Relaxed point defects in TaNbN (P4/nmm)

Each is one defect in a periodic cell, named by the atoms that it adds and removes. Nearby atoms may have rearranged, and its site needn't be the most stable one. Unless it was free, the lattice is the bulk crystal's, which may come from another functional.

One N vacancy (N19Nb20Ta20), relaxed in r2SCAN:
59
Lattice="-9.3979 -3.1326 0 -3.1326 9.3979 0 6.2652 -3.1326 -8.0022" pbc="T T T"
N -3.916 -0.783 -7.061
N -0.787 -0.79 -7.064
N 2.356 -0.787 -7.064
Ta 0.783 0.783 -7.11
N -0.79 2.353 -7.064
N 2.353 2.356 -7.064
N -0.783 5.482 -7.061
N -3.914 -3.927 -7.041
N -0.794 -3.918 -7.041
N -3.918 2.36 -7.041
N 2.36 5.484 -7.041
Ta -2.36 -2.353 -6.712
Ta 0.787 -2.375 -6.73
Ta 3.919 -2.36 -6.712
Ta -5.471 0.787 -6.712
Ta -2.375 0.78 -6.73
Ta 3.941 0.787 -6.73
Ta -5.482 3.916 -6.717
Ta -2.353 3.927 -6.712
Ta 0.78 3.941 -6.73
Nb -0.746 -0.755 -4.866
Nb 2.321 -0.746 -4.866
Nb -0.755 2.313 -4.866
Nb 2.313 2.321 -4.866
Nb -3.908 -3.94 -4.78
Nb -3.916 -0.783 -4.8
Nb -7.024 2.357 -4.78
Nb -3.923 2.374 -4.78
Nb -3.94 5.475 -4.78
Nb -0.783 5.482 -4.8
Nb -5.494 -2.356 -3.201
Nb -2.35 -2.342 -3.189
Nb -8.608 0.771 -3.201
Nb -5.481 0.776 -3.189
Nb -2.338 0.79 -3.201
Nb -8.622 3.915 -3.189
Nb -2.342 3.917 -3.189
Nb -2.356 7.06 -3.201
Nb 0.783 0.783 -3.145
Nb -5.482 3.916 -2.997
Ta -7.045 -0.778 -1.281
Ta -3.916 -0.783 -1.296
Ta -0.787 -0.788 -1.281
Ta -10.181 2.349 -1.296
Ta -0.788 2.353 -1.281
Ta -10.176 5.478 -1.281
Ta -7.084 2.317 -1.238
Ta -3.883 2.314 -1.238
Ta -7.081 5.518 -1.238
Ta -3.88 5.514 -1.238
N -8.615 -2.349 -0.924
N -5.502 -2.331 -0.932
N -5.484 0.747 -0.944
N -8.634 0.763 -0.932
N -2.329 0.764 -0.932
N -8.65 3.917 -0.944
N -2.314 3.914 -0.944
N -5.481 7.084 -0.944
N -2.331 7.069 -0.932
